Relaxed surfaces of LaNi (Cmcm)

Miller indices refer to the conventional cell with roughly a = 3.8 Å, b = 10.9 Å, c = 4.4 Å. A slab's termination, or an adsorbate's site, needn't be the most stable one. Unless it was free, the lattice is the bulk crystal's, which may come from another functional.

A (111) slab (6 La and 6 Ni atoms), relaxed in RPBE with the first 4 atoms held:
12
Lattice="5.872 0 0 -1.2996 5.76 0 0 0 22.307" pbc="T T F"
Ni 0.112 2.201 10.652
La 0.097 5.224 10.824
La 3.176 2.892 11.483
Ni 4.461 0.156 11.655
La 1.309 2.823 8.042
Ni 0.119 5.577 8.148
La 4.396 0.467 8.685
Ni 4.463 3.457 8.861
Ni 4.682 4.659 13.446
La 0.177 1.89 13.622
Ni 3.154 2.54 14.159
La 1.964 5.293 14.265

A (111) slab (6 La and 6 Ni atoms), relaxed in RPBE with the first 6 atoms held:
12
Lattice="5.872 0 0 -1.2996 5.76 0 0 0 22.307" pbc="T T F"
La 1.309 2.823 6.792
Ni 0.119 5.577 6.898
La 4.396 0.467 7.435
Ni 4.463 3.457 7.611
Ni 0.112 2.201 9.402
La 0.097 5.224 9.574
La 3.123 2.901 10.154
Ni 4.446 0.223 10.454
Ni 4.636 4.652 12.167
La 0.152 1.906 12.36
Ni 3.129 2.535 12.843
La 1.939 5.289 13.018

A (111) slab with O added as an adsorbate (12 La, 12 Ni and 1 O atoms), relaxed in RPBE with the first 12 atoms held:
25
Lattice="4.5724 5.76 0 -7.1716 5.76 0 0 0 22.307" pbc="T T F"
La 1.309 2.823 6.792
La 0.01 8.583 6.792
Ni -5.753 5.577 6.898
Ni 0.119 5.577 6.898
La -2.776 6.227 7.435
La 3.096 6.227 7.435
Ni -1.409 3.457 7.611
Ni -2.709 9.217 7.611
Ni 0.112 2.201 9.402
Ni -1.188 7.961 9.402
La -5.775 5.224 9.574
La 0.097 5.224 9.574
La -2.746 2.907 10.158
La -4.053 8.652 10.161
Ni 3.163 6.002 10.426
Ni -2.742 5.963 10.489
Ni -2.629 10.354 12.108
Ni -1.272 4.639 12.158
La -1.193 7.629 12.306
La 0.139 1.921 12.536
Ni -2.794 2.494 12.874
La 1.835 5.372 12.966
Ni -4.003 8.547 12.961
La -4.148 5.303 13.193
O -5.124 7.195 13.735

A (111) slab with O added as an adsorbate (12 La, 12 Ni and 1 O atoms), relaxed in RPBE with the first 12 atoms held:
25
Lattice="4.5724 5.76 0 -7.1716 5.76 0 0 0 22.307" pbc="T T F"
La 1.309 2.823 6.792
La 0.01 8.583 6.792
Ni -5.753 5.577 6.898
Ni 0.119 5.577 6.898
La -2.776 6.227 7.435
La 3.096 6.227 7.435
Ni -1.409 3.457 7.611
Ni -2.709 9.217 7.611
Ni 0.112 2.201 9.402
Ni -1.188 7.961 9.402
La -5.775 5.224 9.574
La 0.097 5.224 9.574
La -2.72 2.914 10.124
La -4.155 8.643 10.133
Ni -2.572 6.022 10.427
Ni 3.02 6.005 10.415
Ni -1.151 4.571 12.099
O -5.575 4.602 12.188
Ni -3.056 10.415 12.165
La -1.156 8.003 12.26
La 0.085 1.783 12.406
Ni -2.646 2.542 12.83
Ni -4.224 8.318 12.852
La 1.576 5.315 13.081
La -3.737 5.382 13.129

A (111) slab (12 La and 12 Ni atoms), relaxed in RPBE with the first 12 atoms held:
24
Lattice="4.5724 5.76 0 -7.1716 5.76 0 0 0 22.307" pbc="T T F"
La 1.309 2.823 6.792
La 0.01 8.583 6.792
Ni -5.753 5.577 6.898
Ni 0.119 5.577 6.898
La -2.776 6.227 7.435
La 3.096 6.227 7.435
Ni -1.409 3.457 7.611
Ni -2.709 9.217 7.611
Ni 0.112 2.201 9.402
Ni -1.188 7.961 9.402
La -5.775 5.224 9.574
La 0.097 5.224 9.574
La -2.751 2.899 10.147
La -4.048 8.658 10.146
Ni -2.726 5.98 10.454
Ni 3.155 5.981 10.454
Ni -1.246 4.637 12.155
Ni -2.548 10.396 12.158
La 0.151 1.894 12.356
La -1.149 7.652 12.361
Ni -2.738 2.508 12.833
Ni -4.039 8.267 12.835
La -3.926 5.273 13.014
La 1.947 5.272 13.014
